Relaxed point defects in GaInSb2 (Pna21)

Each is one defect in a periodic cell, named by the atoms that it adds and removes. Nearby atoms may have rearranged, and its site needn't be the most stable one. Unless it was free, the lattice is the bulk crystal's, which may come from another functional.

One Sb vacancy (Ga12In12Sb23, charge +3), relaxed in r2SCAN:
47
Lattice="-7.73 0 7.3677 0 -8.9429 7.3677 7.73 8.9429 7.3677" pbc="T T T"
Sb 0.448 1.035 2.641
Ga -0.649 -1.158 3.633
Sb -0.536 -1.092 6.291
Sb 3.241 5.507 6.344
Sb -0.702 -5.658 6.519
Sb -0.719 3.354 6.479
Sb -4.586 1.171 6.551
In 0.664 -3.38 7.431
In -3.186 -1.158 7.37
Ga 0.063 1.103 7.503
Ga 4.773 3.792 7.539
Sb -3.332 -5.536 10.008
Sb -3.28 3.503 9.999
Sb 0.54 1.044 10.067
Sb 4.445 3.467 10.1
Sb -7.027 -3.254 10.187
Sb 0.712 -3.255 10.233
Sb -3.092 -1.303 10.211
Sb 4.559 7.731 10.202
Sb 4.603 -1.243 10.26
Sb 0.724 5.7 10.266
In -4.536 1.05 10.42
In -0.704 -5.556 11.022
Ga -4.51 -3.399 10.983
In 3.213 1.092 11.013
In -4.528 -7.861 11.081
Ga 3.222 -3.361 11.059
Ga -0.588 -1.132 11.062
In -0.666 3.388 11.059
In 7.105 3.365 11.074
Ga 3.253 5.607 11.077
Sb -4.489 -3.517 13.637
Sb -0.503 -0.958 13.707
Sb 3.328 5.459 13.72
Sb -0.572 7.932 13.725
Sb 3.16 1.212 13.854
Sb -0.631 3.285 13.874
Ga -7.137 -7.796 14.717
Ga -3.255 -5.612 14.69
In 4.529 -1.091 14.749
Ga 4.51 3.323 14.718
In 0.712 5.649 14.738
In 0.656 -3.32 14.834
Ga 0.675 1.164 14.804
In -2.922 -1.595 14.874
Sb 0.567 1.033 17.437
Ga -0.59 -1.118 18.451

One Sb vacancy (Ga12In12Sb23, charge -3), loosely relaxed in r2SCAN:
47
Lattice="-7.73 0 7.3677 0 -8.9429 7.3677 7.73 8.9429 7.3677" pbc="T T T"
Ga -0.404 -0.481 3.376
Sb -0.538 -1.015 6.232
Sb 3.312 5.499 6.285
Sb -0.677 3.172 6.442
Sb -0.634 -5.776 6.537
Sb 3.128 1.223 6.492
Sb -4.728 1.211 6.556
In 0.598 -3.361 7.355
In -3.144 -1.012 7.357
Ga 0.618 1.058 7.446
Ga 4.463 3.345 7.36
Ga 0.525 -7.869 8.112
Sb -3.379 3.417 9.952
Sb 4.422 3.477 10.032
Sb -3.018 -5.599 10.069
Sb 0.542 0.969 10.103
Sb 0.602 -3.408 10.212
Sb -6.948 -3.13 10.201
Sb 4.573 -1.187 10.182
Sb -3.342 -1.055 10.222
Sb 0.661 5.643 10.21
Sb 4.637 7.694 10.22
In -0.146 -6.225 10.933
Ga -4.395 -3.384 10.99
Ga 3.19 -3.333 10.957
In -5.144 1.321 10.958
In -0.751 3.315 11.05
In -4.49 -7.857 11.059
Ga -0.757 -1.181 11.052
In 3.208 1.12 11.073
In 7.106 3.457 11.066
Ga 3.213 5.61 11.066
Sb -4.441 -3.466 13.679
Sb -0.553 -1.062 13.72
Sb 3.335 5.516 13.748
Sb -0.521 8.004 13.761
Sb 3.184 1.227 13.907
Sb -0.718 3.269 13.894
Ga -3.247 -5.657 14.637
In 0.667 -3.446 14.715
In -3.22 -1.108 14.7
Ga 0.635 1.122 14.724
Ga 4.568 3.365 14.749
In 0.669 5.619 14.739
In 4.55 -1.133 14.758
Sb 0.572 1.052 17.392
Ga -0.621 -1.128 18.457

One Sb vacancy (Ga12In12Sb23, charge +1), loosely relaxed in r2SCAN:
47
Lattice="-7.73 0 7.3677 0 -8.9429 7.3677 7.73 8.9429 7.3677" pbc="T T T"
Ga -0.611 -1.374 3.905
Sb 3.33 5.521 6.315
Sb 3.117 1.231 6.427
Sb -0.728 -5.592 6.486
Sb -0.531 -1.004 6.515
Sb -4.463 1.214 6.514
Sb -0.69 3.235 6.534
Ga 4.447 3.346 7.327
In 0.736 -3.352 7.454
In -3.215 -1.158 7.456
Ga 0.688 1.184 7.495
Sb 4.397 3.447 10.002
Sb -3.024 -5.543 10.077
Sb 0.549 1.002 10.126
Sb -3.436 3.402 10.06
Sb -6.871 -3.293 10.181
Sb 4.559 -1.174 10.167
Sb 0.712 5.669 10.181
Sb 4.678 7.737 10.223
Sb 0.623 -3.294 10.286
Sb -3.397 -1.032 10.277
In -4.462 -7.804 11.015
Ga 3.212 -3.304 11.007
In -5.289 1.284 10.953
In 7.046 3.377 10.988
In -0.28 -5.908 11.065
Ga -4.334 -3.384 11.067
Ga -0.809 -1.09 11.08
In 3.206 1.111 11.107
In -0.753 3.331 11.065
Ga 3.252 5.573 11.06
Sb -4.393 -3.439 13.723
Sb -0.57 -1.018 13.729
Sb 3.346 5.464 13.723
Sb -0.573 7.878 13.656
Sb 3.163 1.209 13.931
Sb -0.73 3.277 13.897
Ga -7.053 -7.761 14.142
In 0.692 -3.362 14.703
In -3.214 -1.062 14.705
Ga 0.618 1.145 14.72
In 0.701 5.579 14.707
Ga -3.221 -5.547 14.78
In 4.546 -1.108 14.757
Ga 4.497 3.319 14.788
Sb 0.6 1.04 17.388
Ga -0.636 -1.144 18.338

One Sb vacancy (Ga12In12Sb23, charge -1), relaxed in r2SCAN:
47
Lattice="-7.73 0 7.3677 0 -8.9429 7.3677 7.73 8.9429 7.3677" pbc="T T T"
In 2.311 1.059 3.552
Ga -0.32 -0.994 3.795
Sb 3.337 5.531 6.305
Sb 3.121 1.219 6.408
Sb -0.667 -5.732 6.471
Sb -0.549 -1 6.458
Sb -0.683 3.212 6.473
In 0.651 -3.405 7.339
In -3.26 -1.027 7.344
Ga 4.456 3.342 7.313
Ga 0.677 1.145 7.47
Ga 0.541 -7.722 8.009
Sb -3.087 -5.569 10.021
Sb -3.496 3.311 10.014
Sb 4.422 3.445 9.994
Sb 0.566 0.993 10.107
Sb -6.903 -3.25 10.167
Sb 0.65 -3.326 10.195
Sb 4.589 -1.213 10.16
Sb -3.347 -1.073 10.196
Sb 0.733 5.677 10.18
Sb 4.807 7.785 10.232
In -0.346 -5.947 10.935
Ga -4.361 -3.381 11.021
Ga 3.213 -3.359 10.987
Ga -0.781 -1.13 11.047
In -0.788 3.313 11.036
In 7.07 3.383 11.028
In -4.481 -7.84 11.067
In 3.226 1.087 11.092
Ga 3.307 5.601 11.059
Sb -4.408 -3.464 13.69
Sb -0.569 -1.026 13.701
Sb 3.311 5.506 13.72
Sb -4.722 -7.696 13.906
Sb 3.196 1.217 13.915
Sb -0.719 3.284 13.875
Ga -3.247 -5.649 14.699
In 0.686 -3.384 14.689
In -3.226 -1.088 14.687
Ga 0.647 1.141 14.695
Ga 4.557 3.377 14.707
In 0.635 5.659 14.685
In 4.626 -1.104 14.751
Sb 0.601 1.035 17.358
Ga -0.612 -1.134 18.44
Sb -0.476 -0.869 21.114

One Sb vacancy (Ga12In12Sb23, charge +2, atomic moments summing to 0.4 μB), loosely relaxed in r2SCAN:
47
Lattice="-7.73 0 7.3677 0 -8.9429 7.3677 7.73 8.9429 7.3677" pbc="T T T"
Sb 0.477 1.028 2.661
Ga -0.641 -1.165 3.652
Sb -0.542 -1.115 6.312
Sb 3.234 5.463 6.357
Sb -0.697 -5.672 6.521
Sb -4.58 1.215 6.537
Sb -0.697 3.316 6.492
In 0.724 -3.405 7.398
In -3.205 -1.125 7.363
Ga 0.18 1.075 7.489
Ga 4.674 3.572 7.474
Sb -3.329 -5.521 10.03
Sb -3.275 3.506 10.017
Sb 0.577 1.028 10.068
Sb 4.432 3.428 10.079
Sb -7.025 -3.263 10.193
Sb 0.717 -3.259 10.215
Sb -3.087 -1.308 10.208
Sb 4.601 -1.242 10.176
Sb 4.567 7.714 10.208
Sb 0.711 5.695 10.259
In -4.508 1.05 10.527
In -0.693 -5.558 11.034
Ga -4.516 -3.395 11.045
In -4.53 -7.866 11.068
Ga 3.227 -3.336 11.064
Ga -0.574 -1.131 11.08
In 3.249 1.052 11.069
In 7.095 3.346 11.061
In -0.651 3.363 11.061
Ga 3.246 5.58 11.059
Sb -4.391 -3.404 13.695
Sb -0.549 -0.989 13.727
Sb 3.317 5.459 13.714
Sb -0.568 7.918 13.721
Sb 3.184 1.199 13.894
Sb -0.639 3.252 13.879
Ga -7.122 -7.812 14.727
Ga -3.23 -5.572 14.708
In -3.207 -1.028 14.707
Ga 4.513 3.339 14.74
In 0.69 5.621 14.738
In 0.63 -3.327 14.823
In 4.536 -1.136 14.75
Ga 0.678 1.12 14.765
Sb 0.569 1.02 17.412
Ga -0.613 -1.116 18.433

One Sb vacancy (Ga12In12Sb23, charge -2, atomic moments summing to 0.5 μB), loosely relaxed in r2SCAN:
47
Lattice="-7.73 0 7.3677 0 -8.9429 7.3677 7.73 8.9429 7.3677" pbc="T T T"
In 2.22 1.172 3.536
Ga -0.204 -0.845 3.599
Sb -0.564 -1.008 6.342
Sb 3.317 5.518 6.304
Sb 3.095 1.216 6.409
Sb -0.635 -5.78 6.531
Sb -0.703 3.217 6.507
In 0.624 -3.376 7.324
Ga 4.437 3.328 7.333
In -3.226 -1.021 7.36
Ga 0.638 1.101 7.455
Ga 0.559 -7.847 8.071
Sb -3.018 -5.575 10.043
Sb -3.498 3.328 10.009
Sb 4.431 3.437 10.017
Sb 0.536 1.01 10.102
Sb -6.914 -3.303 10.174
Sb 0.638 -3.247 10.181
Sb 4.598 -1.201 10.164
Sb -3.401 -1.044 10.212
Sb 0.742 5.664 10.193
Sb 4.817 7.771 10.224
In -0.238 -5.882 10.996
Ga -4.362 -3.403 10.99
Ga 3.21 -3.337 10.98
Ga -0.813 -1.098 11.046
In -0.791 3.337 11.034
In -4.442 -7.844 11.059
In 3.203 1.088 11.087
In 7.094 3.345 11.065
Ga 3.329 5.621 11.061
Sb -4.426 -3.463 13.674
Sb -0.577 -1.037 13.707
Sb 3.326 5.505 13.731
Sb -0.491 8.017 13.737
Sb -4.722 -7.706 13.901
Sb 3.191 1.22 13.917
Sb -0.736 3.267 13.875
Ga -3.27 -5.637 14.7
In 0.67 -3.395 14.71
In -3.242 -1.089 14.684
Ga 0.638 1.13 14.703
Ga 4.574 3.37 14.726
In 0.646 5.614 14.703
In 4.605 -1.118 14.752
Sb 0.625 1.014 17.368
Ga -0.598 -1.146 18.438

One Sb vacancy (Ga12In12Sb23, charge -4, atomic moments summing to 0.5 μB), relaxed in r2SCAN:
47
Lattice="-7.73 0 7.3677 0 -8.9429 7.3677 7.73 8.9429 7.3677" pbc="T T T"
Ga -0.266 -0.419 3.346
Sb -0.517 -0.995 6.21
Sb 3.319 5.503 6.308
Sb -0.679 3.195 6.391
Sb 3.126 1.229 6.459
Sb -0.637 -5.772 6.573
Sb -4.712 1.224 6.581
In 0.609 -3.337 7.367
In -3.122 -1.016 7.361
Ga 0.619 1.094 7.421
Ga 4.466 3.331 7.367
Ga 0.547 -7.858 8.183
Sb -3.423 3.343 10.001
Sb 4.429 3.471 10.042
Sb -3.112 -5.564 10.055
Sb 0.528 0.996 10.085
Sb 0.637 -3.388 10.227
Sb -7.003 -3.119 10.233
Sb 4.575 -1.205 10.182
Sb -3.265 -1.094 10.225
Sb 0.659 5.65 10.21
Sb 4.687 7.721 10.235
In -0.221 -6.235 10.805
In -5.24 1.12 10.887
Ga -4.43 -3.382 10.974
Ga 3.21 -3.367 10.972
Ga -0.695 -1.192 11.036
In -0.778 3.326 11.044
Ga 3.226 5.637 11.046
In -4.489 -7.858 11.073
In 3.193 1.11 11.053
In 7.112 3.438 11.098
Sb -4.435 -3.475 13.68
Sb -0.557 -1.055 13.719
Sb 3.319 5.533 13.733
Sb -0.513 8.022 13.781
Sb 3.177 1.228 13.892
Sb -0.712 3.273 13.896
Ga -3.216 -5.647 14.683
In 0.656 -3.444 14.715
In -3.237 -1.098 14.693
Ga 0.632 1.119 14.733
Ga 4.541 3.383 14.739
In 4.554 -1.12 14.773
In 0.661 5.627 14.768
Sb 0.57 1.036 17.406
Ga -0.627 -1.134 18.475

One Ga vacancy (Ga11In12Sb24, charge -3), relaxed in r2SCAN:
47
Lattice="-7.73 0 7.3677 0 -8.9429 7.3677 7.73 8.9429 7.3677" pbc="T T T"
Sb 0.526 0.959 2.357
Ga -0.571 -1.047 3.704
Sb 3.355 5.542 6.332
Sb -0.569 -1.031 6.379
Sb 3.157 1.228 6.521
Sb -0.677 3.272 6.503
Sb -0.591 -5.923 6.621
In 0.574 -3.456 7.308
In -3.259 -0.96 7.313
Ga 0.623 1.125 7.376
Ga 4.498 3.366 7.364
Sb -3.299 -5.504 10.007
Sb 0.553 1.004 10.048
Sb -3.341 3.409 9.993
Sb 4.439 3.453 10.045
Sb 0.684 -3.32 10.184
Sb -7.045 -3.249 10.205
Sb -3.183 -1.181 10.185
Sb 4.583 -1.22 10.191
Sb 0.703 5.672 10.208
Sb 4.597 7.742 10.206
In -0.612 -5.748 11.011
Ga -4.486 -3.359 11.03
Ga 3.231 -3.372 11.019
Ga -0.645 -1.183 11.035
In -4.7 1.09 11.028
In 3.205 1.099 11.082
In -0.703 3.342 11.059
Ga 3.25 5.604 11.072
In -4.512 -7.83 11.167
In 7.076 3.371 11.184
Sb -4.441 -3.471 13.71
Sb -0.539 -1.03 13.709
Sb 3.274 5.539 13.742
Sb 3.195 1.241 13.925
Sb -0.687 3.263 13.906
Sb -4.846 -7.667 13.99
Ga -3.247 -5.684 14.651
In 0.71 -3.37 14.737
In -3.203 -1.123 14.716
In 4.693 -1.081 14.712
Ga 4.596 3.423 14.671
In 0.58 5.696 14.706
Ga 0.657 1.124 14.773
Sb 0.552 1.008 17.438
Ga -0.634 -1.169 18.535
Sb -0.392 -0.773 21.153

One Ga vacancy (Ga11In12Sb24, charge -2, atomic moments summing to 0.5 μB), loosely relaxed in r2SCAN:
47
Lattice="-7.73 0 7.3677 0 -8.9429 7.3677 7.73 8.9429 7.3677" pbc="T T T"
Sb 0.531 0.947 2.36
Ga -0.585 -1.049 3.709
Sb 3.349 5.535 6.339
Sb -0.587 -1.053 6.379
Sb 3.148 1.227 6.514
Sb -0.662 3.239 6.499
Sb -0.618 -5.891 6.567
In 0.63 -3.457 7.341
In -3.265 -0.971 7.33
Ga 0.631 1.096 7.395
Ga 4.489 3.366 7.372
Sb -3.287 -5.507 10.033
Sb -3.335 3.422 9.995
Sb 4.429 3.453 10.048
Sb 0.552 1.005 10.059
Sb -7.026 -3.254 10.221
Sb 0.691 -3.316 10.2
Sb -3.178 -1.169 10.186
Sb 4.573 -1.21 10.195
Sb 0.698 5.676 10.222
Sb 4.59 7.742 10.222
In -0.598 -5.741 11.016
Ga 3.237 -3.367 11.025
Ga -4.468 -3.34 11.03
Ga -0.646 -1.176 11.038
In -4.686 1.106 11.028
In -4.526 -7.822 11.144
In 3.197 1.102 11.075
In -0.707 3.34 11.054
In 7.08 3.357 11.124
Ga 3.241 5.606 11.069
Sb -4.423 -3.451 13.703
Sb -0.551 -1.034 13.706
Sb 3.313 5.521 13.733
Sb 3.167 1.215 13.91
Sb -0.705 3.29 13.895
Sb -4.823 -7.639 13.964
Ga -3.228 -5.658 14.658
In 0.698 -3.369 14.745
In -3.203 -1.103 14.724
In 4.668 -1.086 14.731
Ga 0.633 1.137 14.747
Ga 4.557 3.356 14.72
In 0.635 5.671 14.739
Sb 0.559 1.007 17.399
Ga -0.643 -1.14 18.507
Sb -0.416 -0.791 21.141

One In vacancy (Ga12In11Sb24, charge -3), relaxed in r2SCAN:
47
Lattice="-7.73 0 7.3677 0 -8.9429 7.3677 7.73 8.9429 7.3677" pbc="T T T"
Sb 0.887 0.942 2.743
Ga -0.588 -1.064 3.664
Sb 3.14 1.245 6.193
Sb 3.322 5.485 6.325
Sb -0.583 -1 6.37
Sb -0.698 -5.681 6.52
Sb -4.576 1.254 6.527
Sb -0.708 3.236 6.497
In 0.688 -3.332 7.36
Ga 0.741 1.139 7.35
Ga 4.419 3.255 7.351
In -3.191 -1.062 7.53
Sb -3.242 -5.497 10.039
Sb 0.528 1.004 10.027
Sb 4.398 3.435 10.035
Sb -3.501 3.195 10.105
Sb -6.992 -3.265 10.227
Sb 0.721 -3.275 10.208
Sb 4.566 -1.214 10.175
Sb 0.683 5.641 10.194
Sb 4.576 7.731 10.206
Sb -3.328 -0.939 10.363
In -0.542 -5.723 10.994
Ga 3.305 -3.434 10.99
Ga -4.383 -3.282 11.008
Ga -0.738 -1.18 10.983
In -0.816 3.323 10.998
In 7.063 3.355 11.049
In -4.516 -7.821 11.069
In 3.158 1.081 11.056
Ga 3.226 5.585 11.061
Sb -4.387 -3.426 13.703
Sb -0.577 -1.033 13.687
Sb 3.321 5.537 13.739
Sb -0.546 7.929 13.713
Sb 3.151 1.222 13.896
Sb -0.739 3.269 13.871
In 0.661 -3.371 14.7
In 4.533 -1.12 14.735
In -3.267 -0.984 14.688
Ga 0.602 1.124 14.709
Ga 4.496 3.368 14.736
Ga -7.108 -7.813 14.836
Ga -3.22 -5.544 14.832
In 0.66 5.571 14.753
Sb 0.565 1.018 17.39
Ga -0.63 -1.147 18.401

One In vacancy (Ga12In11Sb24, charge -2, atomic moments summing to 0.5 μB), loosely relaxed in r2SCAN:
47
Lattice="-7.73 0 7.3677 0 -8.9429 7.3677 7.73 8.9429 7.3677" pbc="T T T"
Sb 0.898 0.93 2.747
Ga -0.585 -1.074 3.678
Sb 3.154 1.238 6.153
Sb 3.323 5.484 6.326
Sb -0.574 -1.008 6.377
Sb -0.698 -5.697 6.535
Sb -4.586 1.267 6.507
Sb -0.703 3.233 6.502
Ga 0.758 1.121 7.342
Ga 4.437 3.245 7.338
In 0.677 -3.35 7.369
In -3.214 -1.05 7.468
Sb -3.227 -5.478 10.039
Sb 0.537 1.027 10.014
Sb 4.405 3.437 10.021
Sb -3.522 3.191 10.106
Sb -7.008 -3.286 10.231
Sb 0.696 -3.263 10.211
Sb 4.571 -1.208 10.179
Sb 0.692 5.645 10.188
Sb 4.586 7.744 10.204
Sb -3.33 -0.998 10.305
In -0.54 -5.71 11.018
Ga 3.281 -3.404 11.008
Ga -0.732 -1.113 11.021
In -0.827 3.348 10.991
In -4.518 -7.812 11.052
Ga -4.434 -3.297 11.054
In 3.167 1.095 11.067
In 7.058 3.33 11.059
Ga 3.234 5.588 11.052
Sb -4.389 -3.421 13.731
Sb -0.573 -1.024 13.702
Sb 3.318 5.529 13.733
Sb -0.546 7.915 13.712
Sb 3.155 1.222 13.903
Sb -0.732 3.272 13.858
In 0.669 -3.375 14.702
In 4.539 -1.12 14.734
In -3.261 -0.979 14.702
Ga 0.609 1.137 14.707
Ga 4.497 3.371 14.738
Ga -7.11 -7.836 14.837
Ga -3.218 -5.559 14.842
In 0.661 5.566 14.755
Sb 0.567 1.014 17.38
Ga -0.623 -1.149 18.402

One interstitial Sb atom (Ga12In12Sb25, charge +1), relaxed in r2SCAN:
49
Lattice="-7.73 0 7.3677 0 -8.9429 7.3677 7.73 8.9429 7.3677" pbc="T T T"
Sb 0.613 0.963 2.671
Ga -0.562 -1.166 3.71
Sb -0.576 -1.059 6.366
Sb -0.611 3.248 6.425
Sb 3.292 5.49 6.388
Sb -0.746 -5.715 6.554
Sb -4.58 1.169 6.614
Sb 3.145 1.191 6.587
In 0.632 -3.398 7.375
In -3.189 -1.207 7.435
Ga 0.598 1.084 7.379
Ga 4.449 3.347 7.384
Sb -2.605 1.782 9.346
Sb 4.403 3.445 10.039
Sb -3.249 -5.645 10.069
Sb 0.449 0.951 10.052
Sb -7.06 -3.339 10.215
Sb 0.756 -3.286 10.192
Sb 4.658 7.688 10.236
Sb -3.176 -1.493 10.263
Sb 4.531 -1.085 10.303
Sb 0.811 5.745 10.253
In -0.566 -5.63 10.995
Ga -4.547 -3.583 11.006
In -4.49 -7.945 11.097
Ga 3.228 -3.3 11.124
Ga -0.663 -1.265 11.113
In 3.123 1.198 11.137
In 7.028 3.295 11.09
Ga 3.325 5.596 11.097
In -4.547 0.833 11.174
In -0.511 3.425 11.183
Sb -4.499 -3.382 13.635
Sb 3.284 5.437 13.749
Sb -0.578 -1.052 13.767
Sb -0.568 7.9 13.757
Sb 3.119 1.192 13.954
Sb -0.744 3.23 13.967
Ga -3.188 -5.506 14.402
Ga -7.131 -7.835 14.763
In 0.652 -3.372 14.789
In -3.199 -1.112 14.823
In 4.525 -1.124 14.776
Ga 0.612 1.092 14.794
Ga 4.462 3.309 14.783
In 0.644 5.563 14.76
Sb -2.701 -4.343 16.912
Sb 0.59 1.001 17.456
Ga -0.644 -1.12 18.467

One interstitial Sb atom (Ga12In12Sb25, charge +3), relaxed in r2SCAN:
49
Lattice="-7.73 0 7.3677 0 -8.9429 7.3677 7.73 8.9429 7.3677" pbc="T T T"
Sb 0.545 0.987 2.659
Ga -0.654 -1.155 3.641
Sb -0.555 -1.041 6.283
Sb 3.293 5.536 6.363
Sb -0.72 -5.701 6.498
Sb 3.166 1.212 6.549
Sb -4.53 1.252 6.515
Sb -0.697 3.23 6.499
In 0.667 -3.369 7.287
Ga 0.632 1.095 7.271
In -3.157 -1.062 7.352
Ga 4.46 3.343 7.374
Sb 0.666 0.74 9.906
Sb -3.329 -5.454 10.019
Sb -3.31 3.456 10.045
Sb 4.385 3.461 10.016
Sb 0.541 -3.342 10.117
Sb -7.045 -3.267 10.198
Sb -3.195 -1.187 10.174
Sb 4.586 -1.206 10.181
Sb 0.721 5.644 10.238
Sb 4.533 7.763 10.215
In -4.52 -7.776 11.046
In -0.722 -5.681 11.044
Ga -4.512 -3.327 11.025
Ga 3.002 -3.345 10.995
Ga -0.708 -1.225 11.036
In -0.492 2.996 10.962
In -4.564 1.072 11.102
In 3.233 1.122 11.087
In 7.008 3.398 11.055
Ga 3.288 5.596 11.1
Sb -1.896 5.538 12.002
Sb -4.423 -3.435 13.678
Sb -0.561 -1.013 13.676
Sb 3.356 5.533 13.728
Sb -0.55 7.934 13.703
Sb 3.185 1.272 13.877
Sb -0.718 3.288 13.867
Ga -3.214 -5.539 14.695
In -3.187 -1.133 14.693
Ga 0.68 1.09 14.662
Ga 4.511 3.393 14.745
Ga -7.039 -7.741 14.751
In 0.54 -3.359 14.753
In 4.524 -1.032 14.779
In 0.746 5.602 14.756
Sb 0.592 1.176 17.296
Ga -0.499 -0.947 18.346

One interstitial Sb atom (Ga12In12Sb25, charge -1), relaxed in r2SCAN:
49
Lattice="-7.73 0 7.3677 0 -8.9429 7.3677 7.73 8.9429 7.3677" pbc="T T T"
Sb 0.493 1.058 2.688
Ga -0.675 -1.152 3.638
Sb 3.423 1.272 6.189
Sb -0.495 -0.931 6.253
Sb 3.284 5.54 6.35
Sb -0.762 -5.635 6.573
Sb -4.575 1.241 6.616
Sb -0.701 3.298 6.551
Ga 0.917 1.265 7.02
Ga 4.518 3.4 7.317
In 0.6 -3.271 7.439
In -3.058 -1.014 7.472
Sb 1.482 0.069 9.259
Sb -1.066 1.023 9.791
Sb 4.363 3.458 9.991
Sb -3.396 -5.551 10.088
Sb -3.462 3.684 10.054
Sb -7.206 -3.353 10.194
Sb 4.526 7.722 10.208
Sb 0.477 -3.089 10.29
Sb -3.465 -1.469 10.256
Sb 4.621 -1.185 10.304
Sb 0.729 5.629 10.265
In -4.469 1.128 10.766
In -4.554 -7.88 11.145
In -0.721 -5.529 11.097
Ga -4.768 -3.547 11.109
Ga 3.033 -3.178 11.076
In 3.192 1.179 11.12
In 6.933 3.287 11.105
Ga 3.254 5.568 11.094
In -0.797 3.423 11.152
Ga -1.041 -1.126 11.313
Sb 3.398 5.566 13.747
Sb -0.549 7.952 13.748
Sb -4.491 -3.442 13.758
Sb -0.638 -1.024 13.903
Sb 3.101 1.234 13.932
Sb -0.658 3.341 13.961
In 4.526 -1.082 14.745
Ga -7.138 -7.756 14.779
Ga -3.252 -5.539 14.799
In 0.675 -3.348 14.805
In -3.326 -1.072 14.834
Ga 0.581 1.15 14.802
Ga 4.428 3.362 14.786
In 0.748 5.646 14.75
Sb 0.541 1.014 17.466
Ga -0.582 -1.183 18.455

One interstitial Sb atom (Ga12In12Sb25, charge -3), relaxed in r2SCAN:
49
Lattice="-7.73 0 7.3677 0 -8.9429 7.3677 7.73 8.9429 7.3677" pbc="T T T"
Sb 0.798 0.932 2.59
Ga -0.577 -1.067 3.671
Sb -0.509 -1.046 6.345
Sb -4.622 1.114 6.294
Sb 3.319 5.401 6.314
Sb -0.663 -5.657 6.51
Sb -0.686 3.269 6.474
Sb 3.171 1.19 6.604
In -3.172 -1.08 7.32
In 0.755 -3.372 7.444
Ga 0.622 1.143 7.365
Ga 4.547 3.315 7.428
Sb -3.189 -5.471 10.032
Sb 0.585 0.966 10.014
Sb -3.143 -1.265 10.147
Sb 4.426 3.628 10.06
Sb 4.677 7.768 10.099
Sb -6.971 -3.21 10.195
Sb 0.677 5.683 10.243
Sb 0.868 -3.263 10.282
Sb 4.596 -0.884 10.335
In -4.472 -7.846 10.869
In -0.487 -5.707 10.985
Ga -4.445 -3.359 11.048
Ga 3.496 -3.252 11.043
Ga -0.59 -1.213 11.004
In 7.079 3.442 11.045
Ga 3.228 5.78 11.002
In 3.168 1.368 11.102
In -3.649 1.226 11.338
In -1.258 2.623 11.301
Sb -0.536 7.904 13.633
Sb -4.356 -3.441 13.704
Sb -0.575 -0.984 13.689
Sb 3.399 5.502 13.665
Sb 3.151 1.23 13.924
Sb -0.647 3.338 13.935
Ga -3.27 -5.718 14.646
In 4.549 -1.172 14.627
Ga -7.134 -7.85 14.696
Ga 0.599 1.162 14.734
Ga 4.533 3.354 14.738
In 0.774 5.649 14.721
In 0.678 -3.29 14.78
In -3.165 -1.102 14.879
Sb -4.746 -5.904 16.879
Sb -2.185 -4.26 17.049
Sb 0.59 1.125 17.37
Ga -0.537 -1.042 18.341

One interstitial Sb atom (Ga12In12Sb25, charge +2, atomic moments summing to 0.5 μB), relaxed in r2SCAN:
49
Lattice="-7.73 0 7.3677 0 -8.9429 7.3677 7.73 8.9429 7.3677" pbc="T T T"
Sb 0.537 1.007 2.673
Ga -0.654 -1.143 3.65
Sb -0.575 -1.013 6.295
Sb 3.299 5.528 6.366
Sb -0.707 -5.643 6.51
Sb -4.571 1.226 6.483
Sb 3.173 1.2 6.538
Sb -0.709 3.246 6.508
In 0.667 -3.321 7.31
Ga 0.637 1.111 7.281
In -3.188 -1.067 7.358
Ga 4.473 3.337 7.37
Sb 0.647 0.789 9.918
Sb -3.317 -5.486 10.021
Sb -3.355 3.353 9.973
Sb 4.391 3.448 10.019
Sb 0.61 -3.332 10.144
Sb -7.046 -3.259 10.196
Sb -3.187 -1.225 10.18
Sb 4.594 -1.23 10.188
Sb 0.703 5.632 10.246
Sb 4.543 7.737 10.207
In -0.641 3.023 10.911
In -4.526 -7.813 11.026
Ga -4.51 -3.358 11.019
Ga 3.107 -3.43 10.98
Ga -0.68 -1.224 11.02
In -0.702 -5.652 11.057
In -4.571 1.04 11.079
In 3.226 1.102 11.072
In 7.016 3.4 11.064
Ga 3.268 5.584 11.09
Sb -1.83 5.622 12.097
Sb -4.428 -3.458 13.675
Sb -0.563 -0.999 13.667
Sb 3.334 5.52 13.726
Sb -0.501 8.041 13.74
Sb -0.715 3.289 13.848
Sb 3.192 1.263 13.87
Ga -3.247 -5.599 14.671
In 0.553 -3.342 14.746
In -3.191 -1.149 14.694
Ga 0.681 1.106 14.658
Ga 4.513 3.391 14.742
In 0.716 5.642 14.744
Ga -7.043 -7.684 14.783
In 4.558 -1.036 14.766
Sb 0.584 1.168 17.294
Ga -0.5 -0.947 18.386

One interstitial Sb atom (Ga12In12Sb25, charge -2, atomic moments summing to 0.5 μB), relaxed in r2SCAN:
49
Lattice="-7.73 0 7.3677 0 -8.9429 7.3677 7.73 8.9429 7.3677" pbc="T T T"
Sb 0.743 0.936 2.616
Ga -0.608 -1.099 3.655
Sb -0.519 -1.021 6.324
Sb 3.379 5.417 6.288
Sb -4.584 1.179 6.43
Sb -0.646 3.303 6.437
Sb -0.665 -5.646 6.519
Sb 3.178 1.206 6.64
Ga 0.61 1.158 7.346
In 0.721 -3.341 7.421
In -3.152 -1.078 7.352
Ga 4.573 3.322 7.433
Sb -3.231 -5.466 10.024
Sb 0.603 0.947 9.994
Sb 4.44 3.584 10.068
Sb 4.635 7.776 10.119
Sb -6.995 -3.228 10.18
Sb -3.155 -1.245 10.17
Sb 0.708 5.648 10.209
Sb 0.799 -3.262 10.257
Sb 4.616 -0.985 10.294
In -4.469 -7.82 10.976
In -0.546 -5.698 10.963
Ga -4.472 -3.348 11.016
Ga 3.426 -3.307 10.999
Ga -0.61 -1.185 11.026
Ga 3.245 5.738 11.018
In 3.193 1.29 11.09
In 7.084 3.419 11.057
In -1.236 2.594 11.285
In -3.672 1.249 11.376
Sb -0.515 7.914 13.635
Sb -4.397 -3.401 13.667
Sb -0.544 -0.983 13.701
Sb 3.396 5.518 13.676
Sb 3.17 1.226 13.917
Sb -0.629 3.315 13.929
Ga -3.224 -5.588 14.622
In 4.573 -1.151 14.641
Ga -7.148 -7.833 14.727
In 0.747 -3.281 14.746
Ga 4.529 3.36 14.729
In 0.763 5.642 14.709
In -3.154 -1.106 14.834
Ga 0.636 1.16 14.76
Sb -4.813 -5.852 16.926
Sb -2.167 -4.326 16.963
Sb 0.601 1.102 17.404
Ga -0.517 -1.089 18.34
